Relaxed structures: amorphous Hf56La44 oxynitride with 26% N

A learned potential made each cell by melting and quenching, and DFT then relaxed it at 0 K.

A cell of the glass, with its volume free (Hf22La18N16O47), relaxed in r2SCAN+rVV10:
103
Lattice="11.5452 0 0 0 11.5452 0 0 0 11.5452" pbc="T T T"
O 6.805 0.174 0.063
La 8.955 4.081 0.085
La 1.016 5.696 0.416
O 10.804 9.813 0.604
O 2.129 8.543 0.72
Hf 3.962 7.821 0.833
O 2.374 3.593 0.856
La 0.423 1.854 0.99
Hf 4.084 4.634 0.976
Hf 6.276 1.927 1.118
N 10.834 6.971 1.182
Hf 6.098 10.161 1.217
O 2.204 0.48 1.484
N 7.826 9.237 1.576
O 7.973 6.016 1.851
N 10.749 3.88 2.017
N 3.476 6.173 2.04
N 5.278 3.494 2.179
N 7.83 2.433 2.386
N 5.084 8.606 2.507
N 5.582 0.245 2.614
La 0.716 8.545 2.657
O 10.54 0.855 2.753
Hf 10.087 5.866 2.797
La 3.305 1.868 2.863
Hf 7.14 7.653 2.975
Hf 6.936 4.431 3.235
Hf 9.711 2.675 3.304
La 9.009 10.385 3.297
O 9.025 7.611 3.757
O 8.939 4.532 3.951
N 11.521 6.612 4.003
Hf 4.112 6.657 3.974
N 6.162 6.202 4.109
Hf 6.446 1.49 4.254
O 2.386 7.818 4.344
Hf 5.139 9.872 4.276
O 7.107 9.227 4.406
O 10.924 9.594 4.397
O 8.16 0.542 4.758
O 3.311 10.583 4.803
O 1.959 1.411 4.873
O 4.492 1.995 4.858
N 6.739 3.395 4.91
N 3.158 5.115 4.977
O 10.521 2.46 5.187
Hf 1.475 6.246 5.408
Hf 10.262 7.698 5.428
La 11.214 0.245 5.466
O 4.734 8.28 5.452
O 5.668 11.435 5.627
Hf 3.491 0.685 6.018
La 4.973 3.961 6.32
O 9.325 6.143 6.292
La 1.187 3.106 6.368
La 8.716 3.955 6.368
O 0.212 5.038 6.354
La 6.934 7.448 6.476
La 2.581 8.995 6.485
O 0.441 7.78 6.561
Hf 7.565 0.005 6.746
O 9.521 10.998 6.77
O 9.115 8.474 6.903
O 1.759 11.198 7.024
O 6.934 1.849 7.087
O 3.297 2.179 7.398
O 6.815 5.225 7.426
O 2.645 6.568 7.409
O 6.919 9.743 7.525
O 11.441 1.587 7.79
La 11.226 6.106 8.382
Hf 9.134 9.673 8.449
O 9.72 3.949 8.507
O 3.661 9.014 8.551
O 1.175 3.966 8.668
N 5.582 7.333 8.696
Hf 0.825 0.034 8.806
O 8.144 0.108 8.864
O 5.099 3.823 8.86
Hf 3.385 7.153 9.108
Hf 5.73 9.387 9.221
O 4.924 11.296 9.184
La 6.287 1.613 9.332
Hf 6.16 5.529 9.342
Hf 11.103 2.895 9.352
N 10.782 10.542 9.425
O 10.269 8.015 9.596
La 3.085 3.17 9.688
O 1.39 7.221 9.954
O 7.798 9.282 10.003
O 1.77 10.237 9.99
O 1.332 1.49 10.161
O 7.802 5.777 10.422
Hf 0.274 9.018 10.611
O 11.154 4.522 10.665
N 4.191 5.917 10.817
O 10.161 1.946 10.944
O 7.142 2.882 11.095
La 3.436 11.264 11.135
La 9.103 11.379 11.098
O 4.496 1.923 11.301
N 4.991 9.258 11.257
La 8.777 7.657 11.471

A cell of the glass, with its volume free (Hf22La16N16O44), relaxed in r2SCAN+rVV10:
98
Lattice="11.3978 0 0 0 11.3978 0 0 0 11.3978" pbc="T T T"
O 2.869 8.407 0.273
N 9.976 8.885 0.259
Hf 0.806 8.936 0.43
O 4.233 0.072 0.572
La 8.637 3.263 0.75
O 7.522 10.158 0.823
O 7.554 7.502 0.998
O 6.592 1.863 1.201
O 9.96 5.719 1.153
O 9.262 0.804 1.34
Hf 3.472 4.217 1.273
N 1.589 4.839 1.592
O 0.882 10.682 1.817
O 4.086 2.492 1.941
O 4.738 5.564 1.947
O 5.254 8.298 1.961
Hf 8.845 8.864 2.055
Hf 7.293 0.244 2.208
O 0.94 7.957 2.152
N 7.439 4.715 2.392
Hf 6.51 6.566 2.431
La 3.036 7.271 2.647
La 3.112 0.38 2.796
N 10.304 3.311 2.784
Hf 0.709 4.015 3.283
N 5.511 0.113 3.445
La 10.467 0.898 3.366
La 6.16 3.014 3.445
Hf 9.24 5.145 3.381
O 8.557 7.178 3.397
O 3.385 9.492 3.507
Hf 0.744 9.419 3.585
N 10.156 9.518 3.564
N 7.515 9.767 3.614
Hf 5.388 9.325 3.745
N 8.05 1.324 3.966
O 11.187 5.548 4.115
O 5.588 7.207 4.178
N 1.661 2.514 4.392
N 1.389 11.066 4.625
O 1.649 8.015 4.777
O 2.926 5.166 4.911
N 8.272 4.359 5.05
Hf 8.911 8.756 5.104
Hf 6.918 11.297 5.143
O 4.941 3.207 5.408
Hf 8.67 2.448 5.848
Hf 2.955 3.334 5.783
O 5.459 9.88 5.803
La 5.132 5.741 5.917
Hf 1.13 1.019 6.023
La 1.006 6.168 6.031
N 10.406 1.324 6.125
O 7.88 7.389 6.189
O 8.328 10.347 6.261
La 2.814 9.336 6.364
O 7.12 1.375 6.526
O 10.389 8.981 6.539
Hf 8.468 5.473 6.766
O 3.004 1.452 6.901
O 4.185 7.384 7.091
O 1.52 3.769 7.217
N 10.393 5.826 7.23
Hf 10.192 10.899 7.291
N 0.906 10.948 7.5
O 8.675 3.534 7.59
O 6.654 5.704 7.73
O 1.478 7.739 7.727
La 5.316 1.765 7.825
O 4.138 3.923 7.906
La 6.29 8.37 7.919
La 10.795 3.779 8.513
La 10.735 7.748 8.62
O 3.489 9.815 8.715
Hf 2.214 11.336 9.018
Hf 2.605 3.244 9.12
N 9.663 11.027 9.269
O 1.13 1.823 9.404
La 2.879 7.256 9.45
O 8.392 7.962 9.486
O 6.595 10.023 9.54
O 3.707 1.37 9.563
La 5.793 4.922 9.687
O 1.498 4.797 9.762
O 6.191 2.415 9.86
O 10.207 5.742 9.902
O 5.179 7.29 9.864
Hf 8.442 9.82 10.361
O 1.172 10.484 10.466
O 0.749 7.2 10.713
N 3.875 3.725 10.81
O 7.699 5.025 10.845
La 10.999 0.751 10.993
O 10.737 3.315 10.991
Hf 8.821 6.612 11.078
Hf 4.884 1.847 11.295
La 5.028 9.367 11.275
Hf 0.237 5.228 11.378

A cell of the glass, with its volume free (Hf22La18N16O47), relaxed in r2SCAN+rVV10:
103
Lattice="11.611 0 0 0 11.611 0 0 0 11.611" pbc="T T T"
La 7.261 0.586 0.14
Hf 8.181 4.35 0.083
O 3.079 10.552 0.066
La 2.572 8.263 0.204
Hf 5.144 5.884 0.5
Hf 11.242 5.356 0.602
O 2.675 1.914 0.956
N 7.219 6.122 0.996
Hf 6.795 8.371 1.077
Hf 3.844 0.366 1.199
O 8.101 2.506 1.161
N 4.772 7.821 1.155
O 9.073 8.446 1.515
O 4.16 4.521 1.613
O 6.975 10.316 1.571
O 0.511 3.898 1.68
N 9.45 4.779 1.672
O 11.139 0.432 1.786
O 5.635 1.034 2.036
Hf 8.846 6.53 2.444
O 11.064 6.693 2.361
La 10.267 2.683 2.45
La 6.132 3.314 2.468
O 1.873 8.563 2.495
La 2.427 3.496 3.015
N 3.427 11.227 3.048
O 7.215 8.018 3.163
La 8.659 10.108 3.246
La 0.955 11.053 3.294
La 4.088 8.752 3.429
O 0.868 1.954 3.792
Hf 0.619 7.527 3.773
O 11.106 9.287 3.872
Hf 5.086 0.476 3.984
N 4.579 2.47 4.051
O 7.181 0.037 4.245
O 9.83 0.589 4.27
O 1.57 5.577 4.257
O 8.478 5.881 4.354
O 7.17 3.033 4.543
O 4.752 6.628 4.522
O 5.094 10.243 5.003
N 9.882 3.132 5.077
O 2.444 7.958 5.083
Hf 8.303 1.374 5.314
Hf 11.383 1.776 5.37
Hf 3.185 5.934 5.452
La 6.79 7.28 5.456
O 11.246 7.238 5.592
O 8.125 9.289 5.551
Hf 8.359 4.368 5.667
O 0.28 11.482 5.752
Hf 5.354 3.11 5.868
N 3.366 3.94 5.977
O 5.925 1.03 6.137
La 10.554 9.445 6.198
O 6.328 4.923 6.254
Hf 6.678 10.533 6.299
La 0.083 5.121 6.361
N 8.544 0.144 6.931
O 5.689 8.838 6.984
N 0.705 2.403 7.094
O 7.798 2.802 7.062
O 9.487 5.067 7.161
La 3.12 8.694 7.254
O 2.89 6.379 7.41
N 1.043 9.762 7.443
Hf 2.797 2.806 7.563
Hf 0.936 0.259 7.705
O 2.889 0.742 7.656
N 4.97 2.719 8.149
Hf 6.708 1.448 8.158
O 7.16 7.063 8.18
O 0.233 5.721 8.53
N 6.619 10.868 8.546
O 10.772 0.624 8.841
La 9.792 3.02 8.81
La 6.026 5.047 8.758
La 9.428 6.647 8.915
N 10.006 9.196 8.889
Hf 8.964 11.216 8.918
Hf 6.373 8.809 9.023
O 2.325 3.785 9.24
Hf 0.451 9.285 9.314
Hf 2.104 5.865 9.43
O 1.914 7.951 9.454
O 4.469 9.005 9.469
La 3.916 11.218 9.524
N 8.141 1.515 9.601
O 1.436 11.16 9.615
O 8.144 4.772 9.676
N 4.162 5.753 10.298
N 7.552 8.648 10.727
La 3.873 3.216 10.935
O 4.942 0.964 11.027
O 10.298 3.92 10.951
O 10.232 6.943 11.078
O 9.323 11.007 11.069
Hf 9.586 8.916 11.244
La 11.572 0.357 11.271
O 1.404 5.994 11.332
O 0.044 9.576 11.337
O 6.104 3.936 11.413

A cell of the glass, with its volume free (Hf22La16N16O44), relaxed in r2SCAN+rVV10:
98
Lattice="11.4559 0 0 0 11.4559 0 0 0 11.4559" pbc="T T T"
La 9.03 6.233 0.177
La 11.241 10.146 0.238
La 5.352 7.146 0.264
O 9.31 0.261 0.675
N 4.423 0.298 0.762
O 7.441 7.679 0.999
O 5.284 4.607 1.226
Hf 8.788 2.071 1.339
O 8.952 4.121 1.34
La 1.877 6.036 1.392
O 1.209 8.316 1.511
N 10.954 6.06 1.558
N 1.625 11.072 1.59
La 2.164 2.085 2.008
La 8.093 9.703 2.031
N 3.859 7.808 2.134
N 6.924 1.848 2.249
O 1.052 3.976 2.23
O 10.476 9.851 2.429
Hf 5.216 0.578 2.606
Hf 10.556 4.307 2.575
Hf 2.486 9.494 2.563
N 10 2.074 3.031
Hf 5.808 3.796 2.956
O 6.348 10.46 3.205
La 11.1 7.706 3.292
Hf 10.886 0.047 3.539
N 4.375 2.381 3.565
O 1.861 6.406 3.845
O 3.979 10.718 3.822
O 1.178 1.207 3.893
Hf 3.777 6.957 3.927
O 8.822 8.153 3.957
N 4.86 5.241 4.098
O 8.882 11.317 4.055
Hf 7.935 1.614 4.189
O 7.465 3.734 4.207
O 10.106 4.99 4.359
O 1.571 9.307 4.354
O 5.198 7.899 5.054
Hf 5.718 9.951 5.165
La 2.698 0.297 5.44
O 6.601 0.558 5.442
Hf 3.867 3.637 5.371
O 1.895 3.698 5.428
N 11.146 11.108 5.524
La 11.411 2.447 5.612
O 11.026 7.547 5.621
O 8.941 2.266 5.806
Hf 8.712 4.379 5.788
Hf 8.939 7.877 5.854
Hf 5.722 6.033 5.983
O 7.33 9.203 6.206
La 1.099 5.77 6.327
N 7.821 6.205 6.341
O 5.686 4.048 6.364
Hf 0.486 9.34 6.389
O 3.625 5.628 6.463
O 3.855 2.026 6.629
La 9.005 11.24 6.645
O 10.474 4.379 6.804
N 4.684 9.969 6.952
N 10.041 9.086 7.336
O 1.807 10.777 7.276
La 6.246 2.02 7.471
N 1.792 8.114 7.688
O 0.346 2.102 7.805
O 7.9 3.897 7.819
O 5.546 6.782 7.921
Hf 6.155 8.9 8.081
O 8.685 1.323 8.321
Hf 3.032 9.719 8.398
N 1.739 5.094 8.615
Hf 7.645 5.763 8.584
Hf 3.681 5.574 8.651
O 7.538 10.31 8.684
La 2.375 2.399 8.806
La 10.045 3.236 8.861
O 7.719 7.77 8.974
Hf 9.25 9.064 9.15
O 4.449 3.818 9.152
O 3.624 0.074 9.401
O 9.443 5.563 9.389
N 6.27 1.235 9.746
La 1.048 7.243 9.674
O 4.935 9.158 9.671
O 9.97 10.808 9.757
Hf 8.282 0.478 10.144
O 1.824 9.699 10.206
O 6.737 5.482 10.346
O 3.345 6.597 10.412
Hf 5.438 11.078 10.516
O 10.358 8.154 10.573
O 8.52 2.447 10.775
La 6.043 3.316 10.876
N 1.797 1.78 11.012
Hf 2.571 11.443 11.187
O 7.153 10.496 11.328

A cell of the glass, with its volume free (Hf21La18N16O45), relaxed in r2SCAN+rVV10:
100
Lattice="11.5046 0 0 0 11.5046 0 0 0 11.5046" pbc="T T T"
O 4.979 4.642 0.061
O 11.179 6.433 0.066
O 8.429 4.747 0.283
N 1.789 0.309 0.5
N 7.335 9.97 0.579
N 1.105 8.826 0.695
O 10.565 11.393 0.689
N 3.295 2.545 1.117
La 11.416 4.344 1.089
O 2.167 5.056 1.101
O 9.452 7.898 1.117
La 3.743 9.283 1.142
O 7.299 1.526 1.258
N 4.41 11.456 1.442
Hf 0.576 10.595 1.746
La 6.554 4.062 1.766
Hf 7.455 8.16 1.836
Hf 11.44 7.644 1.974
Hf 2.809 0.868 2.344
La 9.621 1.661 2.318
Hf 2.965 3.805 2.59
O 6.974 6.315 2.627
O 5.586 8.858 2.553
O 10.805 5.847 2.83
La 6.351 11.269 2.886
O 0.64 0.794 3.006
O 0.937 3.64 3.245
N 11.283 9.31 3.191
O 2.473 10.384 3.187
O 8.347 3.549 3.27
O 4.788 4.192 3.349
O 1.557 7.289 3.396
O 8.255 8.514 3.628
O 8.444 0.258 3.655
N 2.962 2.103 4.052
La 8.775 5.879 4.179
Hf 1.603 9.016 4.417
O 5.63 1.37 4.603
La 5.638 7.804 4.645
O 10.374 1.895 4.714
La 0.9 5.467 4.689
La 9.61 10.055 4.689
Hf 0.855 1.894 4.797
Hf 4.442 3.305 5.217
La 8.032 2.277 5.268
O 3.386 8.513 5.302
O 6.356 9.933 5.395
O 3.2 4.958 5.48
La 4.055 0.019 5.63
O 7.158 6.564 5.681
O 10.535 6.525 5.763
O 8.738 4.426 6.231
N 0.484 9.342 6.15
O 1.505 0.535 6.323
O 0.819 3.385 6.253
N 6.135 3.499 6.365
O 8.363 0.382 6.843
O 3.865 2.09 6.816
O 9.016 9.06 6.82
Hf 6.96 5.122 7.089
La 3.131 6.729 7.186
Hf 10.86 8.056 7.17
Hf 7.267 10.106 7.184
La 10.657 4.632 7.477
O 5.416 11.288 7.518
O 5.288 6.207 7.629
O 0.766 6.494 7.718
Hf 1.211 10.414 8.03
La 1.985 2.223 8.085
O 2.878 9.066 8.162
La 5.708 2.095 8.397
O 6.162 8.945 8.395
O 9.782 2.722 8.466
Hf 9.247 0.759 8.595
N 0.1 8.922 8.905
O 7.133 4.454 9.046
Hf 4.389 10.197 8.988
N 11.208 0.234 9.127
N 2.724 0.048 9.193
N 8.156 10.688 9.459
O 9.848 5.226 9.602
N 3.08 5.709 9.641
O 8.753 7.936 9.712
O 7.773 1.796 9.776
O 3.923 2.637 9.756
La 5.424 6.163 9.951
La 1.382 7.301 10.142
Hf 8.875 3.507 10.186
N 5.342 0.142 10.26
Hf 7.022 8.972 10.281
O 1.362 2.898 10.425
O 4.79 8.769 10.534
La 10.191 9.669 10.568
Hf 0.221 1.243 10.882
Hf 3.586 0.974 11.008
Hf 3.102 4.14 10.974
Hf 7.13 0.32 11.141
Hf 9.124 6.503 11.071
N 10.23 2.548 11.479
O 7.09 7.215 11.455

A cell of the glass, with its volume free (Hf21La17N15O45), relaxed in r2SCAN+rVV10:
98
Lattice="11.3549 0 0 0 11.3549 0 0 0 11.3549" pbc="T T T"
O 2.47 1.888 0.074
N 7.875 7.48 0.089
O 7.073 3.592 0.192
La 5.693 8.096 0.538
Hf 11.215 5.485 0.638
O 5.505 1.374 0.699
Hf 8.963 3.115 0.73
O 10.394 7.434 0.846
N 1.401 4.284 1.13
La 3.575 0.1 1.228
O 7.546 10.175 1.202
N 10.399 10.173 1.335
O 10.759 1.978 1.39
Hf 3.023 5.528 1.36
N 1.572 7.233 1.698
Hf 8.552 6.59 1.828
N 9.728 4.856 2.015
La 5.897 3.19 2.239
O 4.285 6.892 2.243
Hf 11.291 8.576 2.358
O 1.784 9.981 2.388
Hf 9.642 0.538 2.527
N 8.272 2.31 2.568
O 3.729 4.191 2.665
O 7.084 7.832 2.66
N 4.753 9.674 2.737
Hf 3.054 8.382 2.859
La 1.143 2.863 3.026
Hf 6.811 9.766 3.091
N 7.176 5.27 3.198
O 9.669 7.644 3.39
O 2.614 0.986 3.599
Hf 8.729 3.903 3.789
N 11.061 0.718 3.898
N 8.276 11.044 3.898
O 5.686 1.692 4.039
O 0.65 8.814 4.33
Hf 1.311 10.886 4.281
O 10.682 3.642 4.407
La 4.097 5.422 4.634
Hf 7.393 6.823 4.559
O 3.114 7.714 4.727
O 1.841 4.636 4.822
O 7.048 8.862 4.945
La 11.172 5.882 4.999
Hf 7.319 1.072 5.054
O 8.832 5.719 5.409
N 8.173 2.853 5.52
La 9.634 9.706 5.524
La 4 1.271 5.585
O 2.744 10.236 5.695
O 5.859 6.531 5.768
La 4.879 8.962 5.796
O 5.904 11.249 6.038
La 10.499 2.075 6.148
O 4.075 3.609 6.074
O 0.227 10.81 6.181
Hf 1.715 8.232 6.4
O 1.744 2.032 6.469
N 11.16 7.695 6.706
Hf 2.18 3.973 6.812
O 8.568 0.312 6.922
O 2.587 6.355 6.893
O 0.179 4.355 7.03
La 7.705 4.472 7.226
O 8.446 8.682 7.351
La 1.528 0.095 7.922
O 5.01 8.585 8.078
La 6.814 10.254 8.07
Hf 9.832 7.622 8.189
O 2.11 8.96 8.212
O 3.873 11.342 8.197
N 9.3 2.929 8.254
O 9.323 5.75 8.403
O 3.071 3.908 8.693
O 5.902 4.746 8.681
La 4.137 6.203 8.695
Hf 8.934 1.108 8.929
Hf 10.713 4.312 8.943
O 10.771 0.311 8.991
O 6.798 1.137 9.277
Hf 3.848 9.753 9.42
O 0.601 2.705 9.527
O 10.456 8.646 9.775
O 8.229 10.348 9.933
La 5.389 3.017 9.96
N 0.872 5.61 10.056
O 3.679 7.8 10.434
Hf 2.025 3.705 10.491
La 1.274 8.034 10.473
O 2.227 10.391 10.596
N 5.342 10.238 10.702
O 9.974 4.34 10.838
O 8.855 1.308 11.032
La 0.302 0.672 11.095
O 3.894 4.789 11.073
Hf 6.864 0.166 11.171
Hf 9.121 9.099 11.29
